Tetragonal Ba2SbH from first principles

Ba2SbH was derived from Ca2SbH (P4/nmm; itself a constructed crystal) by replacing Ca by Ba.

We optimised the atoms and lattice with plane-wave PBEsol in Quantum ESPRESSO, keeping the symmetry. For comparison we relaxed it with r2SCAN (VASP).

Computing times, on virtual CPUs of a shared Intel Xeon server
Method | k-points | One run
PBEsol (Quantum ESPRESSO) | 6×6×3 | 2.4 min on 2 CPUs
r2SCAN (VASP) | 6×6×3 | not given
TASK (VASP) | 6×6×3 | not given
HSE06 (VASP) | 6×6×4 | not given
HSE12 (VASP) | 3×3×2 | not given
One run is the wall time to compute the 8-atom cell from scratch, at fixed geometry with those k-points, plus any analysis of its bands, orbitals and charges, which differs between methods. HSE06 (VASP) takes its exact exchange from every second k-point along each axis.

Spin-orbit coupling is left out of the gap, though the crystal holds Sb. A mobility here is the drift mobility that phonons alone allow, with no impurities, defects or alloy disorder; a Hall mobility can be 0.6 to 2 times that. It is from the Boltzmann equation at its own method's geometry, with bands fitted to a separate HSE06 run and spin–orbit coupling added. The phonons and couplings are PBEsol's, as the program for them takes no meta-GGA. The phonons are adjusted to match the speeds of sound and zone-centre vibrations of that method, and PBEsol's permittivity is lowered by a rule tuned to measured ones. In tests with r2SCAN the mobility was 0.7 to 1.2 times the highest measured one for the purest crystals (Si, Ge, GaAs and InP). Across 33 crystals this ratio was typically 1.3, as it was with PBEsol, and between 0.8 and 5 in four cases out of five. A change of under about 10% can be numerical.

Property | Method and value
Band gap (eV) | PBEsol gives 0.56, r2SCAN gives 1.00
Formation energy (eV/atom) | PBEsol gives −0.932, r2SCAN gives −1.101
Volume per atom (Å³) | PBEsol gives 30.78, r2SCAN gives 32.26
Electron mobility at 300 K (mean over directions), in cm²/(V s) | r2SCAN gives 125.7

In PBEsol the gap is direct; the valence edge is mainly Sb p; the conduction edge is mainly Ba d. TASK in the program VASP disagrees on the band gap, giving 1.67 eV. The hybrid HSE12 in the program VASP disagrees on the band gap, giving 1.35 eV.

At 0 K, PBEsol finds no imaginary vibration at the zone centre.

The crystal is tetragonal (P4/nmm). Its primitive cell in JSON:
{"lattice_angstrom": [[5.0658, 0.0, 0.0], [0.0, 5.0658, 0.0], [0.0, 0.0, 9.5967]], "species": ["H", "H", "Ba", "Ba", "Ba", "Ba", "Sb", "Sb"], "fractional": [[0.5, 0.0, 0.0848], [0.0, 0.5, 0.9152], [0.0, 0.0, 0.0], [0.5, 0.5, 0.0], [0.5, 0.0, 0.3575], [0.0, 0.5, 0.6425], [0.5, 0.0, 0.7284], [0.0, 0.5, 0.2716]]}